Relaxed structures: amorphous Si64Y36 oxide

A learned potential made each cell by melting and quenching, and DFT then relaxed it at 0 K.

A cell of the glass, with its volume free (O62Si22Y12), relaxed in r2SCAN+rVV10:
96
Lattice="10.886 0 0 0 10.886 0 0 0 10.886" pbc="T T T"
Y 6.111 4.361 0.04
O 7.611 1.056 0.14
Si 7.346 7.848 0.182
O 2.593 9.359 0.227
O 10.088 2.193 0.271
Si 3.806 1.624 0.386
O 8.465 6.725 0.388
O 5.135 0.597 0.515
Si 2.436 7.778 0.54
Si 0.105 3.503 0.634
O 0.778 7.675 0.825
O 10.148 4.813 0.964
O 0.403 10.315 1.206
Si 6.491 1.062 1.366
O 6.905 8.638 1.505
O 6.323 2.643 1.675
O 1.144 3.083 1.767
O 4.964 5.073 1.819
O 3.511 2.002 1.933
O 3.111 7.299 1.901
Si 0.211 8.84 1.925
O 7.601 4.681 2.15
Y 5.262 7.287 2.389
Y 9.221 6.09 2.51
O 9.612 8.541 2.547
O 6.858 0.276 2.646
Si 2.35 2.754 2.774
Si 7.019 3.453 2.97
O 1.14 8.738 3.239
O 3.014 4.13 3.303
Si 4.541 4.71 3.363
Y 7.545 9.385 3.535
O 0.165 5.634 3.587
O 8.166 2.541 3.663
O 7.197 7.056 3.681
Y 2.029 6.601 3.829
O 5.175 8.971 3.762
O 5.745 3.758 3.943
O 1.788 1.976 4.054
O 4.3 6.14 4.072
O 3.353 10.849 4.38
O 9.077 0.022 4.528
Si 8.709 1.584 4.862
O 8.748 5.382 4.877
Si 4.498 9.852 4.912
Y 10.774 9.344 4.964
Si 7.743 6.602 5.148
Si 2.371 0.969 5.236
Y 10.626 4.463 5.438
O 5.809 10.671 5.45
O 9.971 2.323 5.585
O 1.808 5.088 5.624
O 1.447 7.915 5.634
O 8.592 7.985 5.578
O 1.048 0.147 5.744
O 7.587 1.552 6.051
O 3.852 9.018 6.158
O 6.652 6.188 6.278
O 3.168 1.687 6.403
O 4.329 4.37 6.384
Si 6.599 0.448 6.686
Si 2.993 5.149 6.704
Si 2.629 8.119 6.715
O 3.205 6.688 7.121
O 10.345 9.57 7.318
Y 10.472 1 7.402
O 7.357 10.132 7.471
O 10.684 4.606 7.81
Y 8.493 8.313 7.813
O 5.718 1.112 7.875
Y 4.304 2.831 7.86
Si 6.434 5.844 7.874
O 2.478 4.38 8.116
O 1.959 8.749 8.052
O 1.019 2.222 8.256
O 5.433 7.061 8.32
Si 1.012 3.782 8.528
O 7.943 6.213 8.456
Si 0.432 8.96 8.513
O 5.898 4.512 8.617
O 8.913 1.345 8.876
O 10.451 7.667 8.963
O 0.58 10.257 9.523
Y 6.411 10.61 9.494
Y 9.649 5.589 9.743
Si 4.766 7.617 9.679
O 4.876 9.193 9.678
O 7.693 8.836 9.845
O 0.803 4.079 10.13
O 8.117 3.616 10.191
O 3.29 7.066 10.195
Si 8.711 2.108 10.262
O 4.358 2.793 10.298
O 2.408 0.958 10.729
O 5.881 6.96 10.814
Si 1.487 10.509 10.871

A cell of the glass, with its volume free (O64Si23Y12), relaxed in r2SCAN+rVV10:
99
Lattice="11.0048 0 0 0 11.0048 0 0 0 11.0048" pbc="T T T"
O 4.136 8.929 0.027
O 10.165 2.106 0.143
O 7.915 8.866 0.069
O 7.016 0.928 0.207
Si 5.463 4.817 0.34
O 4.972 3.167 0.405
O 4.18 5.736 0.593
Y 5.993 9.911 0.799
O 10.218 4.701 0.933
Si 9.297 8.873 0.93
Si 10.098 3.127 1.426
O 2.051 7.88 1.539
O 9.632 7.495 1.715
O 6.253 4.892 1.782
O 5.007 0.59 1.994
Y 6.591 2.35 1.986
O 9.264 10.155 2.017
O 8.624 3.194 2.062
Y 0.546 6.343 2.14
O 0.369 2.781 2.344
Y 8.411 5.589 2.387
O 2.311 4.662 2.482
O 2.826 1.933 2.777
Si 2.842 8.584 2.772
O 6.89 9.377 2.775
Y 4.269 5.751 2.876
O 4.28 7.873 2.881
O 2.893 10.215 2.904
Si 1.804 3.189 2.993
Si 3.779 0.615 3.053
Si 8.182 10.438 3.163
O 7.628 0.913 3.375
O 10.207 5.628 3.662
O 5.759 3.032 3.855
O 7.836 7.149 3.982
O 1.86 7.982 4.03
Si 7.146 8.56 4.257
O 7.748 4.636 4.521
O 4.355 0.649 4.584
O 1.579 3.459 4.558
O 8.31 9.726 4.624
O 5.236 5.528 4.842
Si 6.221 4.23 4.88
O 5.925 8.587 5.23
Y 6.645 1.392 5.388
Y 9.176 6.059 5.479
Si 1.933 8.135 5.666
Si 1.148 3.385 6.08
O 3.428 8.448 6.134
O 0.216 2.089 6.185
O 1.023 9.41 6.179
O 6.169 3.363 6.272
O 1.274 6.821 6.305
O 9.677 8.056 6.437
Y 3.584 10.687 6.358
O 9.92 10.861 6.432
O 8.495 2.036 6.466
O 0.216 4.635 6.663
O 2.578 3.615 6.827
Y 5.438 7.176 6.766
Si 10.479 9.403 6.785
Si 9.907 1.414 6.873
O 5.746 10.989 6.948
O 7.618 6.093 7.288
O 2.494 1.101 7.624
O 4.736 5.159 7.591
Si 0.832 5.895 7.554
O 7.09 8.772 7.744
Si 3.348 4.478 7.949
Y 6.872 4.265 8.142
Si 6.623 10.246 8.094
O 2.2 5.588 8.414
O 10.396 9.37 8.445
O 10.253 1.564 8.48
O 10.679 6.373 8.541
O 3.408 10.103 8.619
O 7.714 0.307 8.673
Y 8.705 7.59 8.701
O 4.469 7.687 8.754
Si 2.539 0.437 9.065
O 5.777 2.124 9.164
O 3.553 3.594 9.289
O 10.516 4.04 9.433
O 1.606 8.415 9.403
O 8.199 2.736 9.538
Si 4.372 9.106 9.456
O 5.73 10.047 9.476
Si 9.869 2.587 9.637
Si 7.195 1.436 9.714
Si 0.481 9.48 9.692
O 1.168 10.965 9.765
Si 4.408 2.471 10.032
O 6.292 5.019 10.035
O 3.466 1.184 10.214
Si 10.415 5.474 10.276
O 8.949 6.147 10.294
Y 2.72 6.999 10.489
O 0.79 6.101 10.877
O 10.556 9.229 10.973

A cell of the glass, with its volume free (O64Si23Y12), relaxed in r2SCAN+rVV10:
99
Lattice="11.0304 0 0 0 11.0304 0 0 0 11.0304" pbc="T T T"
O 7.351 5.902 0.03
O 9.778 4.618 0.519
Y 5.72 0.887 0.599
O 4.382 5.01 0.857
O 4.982 7.655 0.852
O 2.168 9.328 0.876
Si 0.725 8.577 0.999
Y 9.11 10.811 1.045
O 8.161 8.658 1.15
O 7.738 1.457 1.455
O 0.881 7.063 1.51
Y 6.155 5.859 1.811
O 3.992 1.288 1.886
Si 9.797 4.701 2.117
O 10.852 9.379 2.147
O 5.861 10.127 2.064
O 6.82 3.82 2.229
Si 7.079 9.096 2.276
Si 7.819 2.646 2.551
O 9.39 3.198 2.616
O 0.314 4.778 2.649
O 8.902 5.91 2.631
Y 3.774 10.095 2.827
O 2.693 5.717 2.928
Si 1.164 6.16 2.855
Si 3.477 2.008 3.243
O 6.849 7.74 3.182
O 8.206 9.926 3.18
O 10.358 0.65 3.269
Y 9.37 7.858 3.346
O 1.926 2.337 3.396
O 4.259 3.437 3.512
Si 0.204 10.351 3.534
O 1.77 10.332 3.661
Si 3.684 4.912 3.917
O 7.613 2.011 4.024
O 5.019 5.78 4.088
O 0.616 7.073 4.061
Y 0.007 2.683 4.208
O 3.966 0.818 4.293
O 4.316 8.667 4.591
O 10.465 9.555 4.764
Y 8.428 0.135 4.924
O 10.044 4.457 5.084
Y 6.263 7.206 5.206
O 2.756 4.73 5.289
O 7.398 5.25 5.415
O 9.248 7.096 5.42
Y 6.408 3.04 5.557
Si 8.999 5.493 5.705
O 7.009 9.29 5.836
O 6.576 0.808 6.031
O 9.776 1.462 5.951
Y 0.468 8.04 6.063
Si 3.828 8.904 6.103
O 1.153 1.994 6.208
O 4.243 2.749 6.207
Y 2.996 0.784 6.267
O 2.293 9.287 6.327
Si 3.399 4.034 6.612
O 4.627 10.198 6.741
Si 6.262 10.433 6.716
O 4.499 7.644 6.983
Si 10.832 1.806 7.097
O 7.722 3.07 7.196
O 4.481 5.116 7.213
O 9.23 5.345 7.359
O 2.214 6.479 7.611
O 2.326 3.74 7.845
O 10.398 3.191 7.923
Si 8.85 3.848 7.95
Si 3.795 6.446 7.862
O 11.012 0.653 8.22
O 10.938 7.709 8.158
O 6.829 10.42 8.209
O 3.436 1.309 8.301
Y 0.657 5.368 8.697
Si 2.823 2.575 9.002
O 8.702 8.85 9.21
Si 10.007 7.953 9.449
O 8.476 4.083 9.489
O 4.374 6.272 9.475
Si 7.24 9.534 9.491
O 6.13 8.34 9.564
O 1.744 10.539 9.637
Si 0.668 0.735 9.713
O 3.458 8.499 9.743
O 1.466 2.181 9.814
O 9.735 6.389 9.846
O 3.893 3.442 9.88
O 2.055 5.283 10.273
Si 4.825 7.769 10.325
Si 8.691 5.292 10.541
Si 2.917 9.851 10.471
Si 3.594 4.918 10.553
O 10.866 8.611 10.69
O 7.317 10.642 10.655
O 10.665 0.553 10.89
O 4.182 10.685 10.874
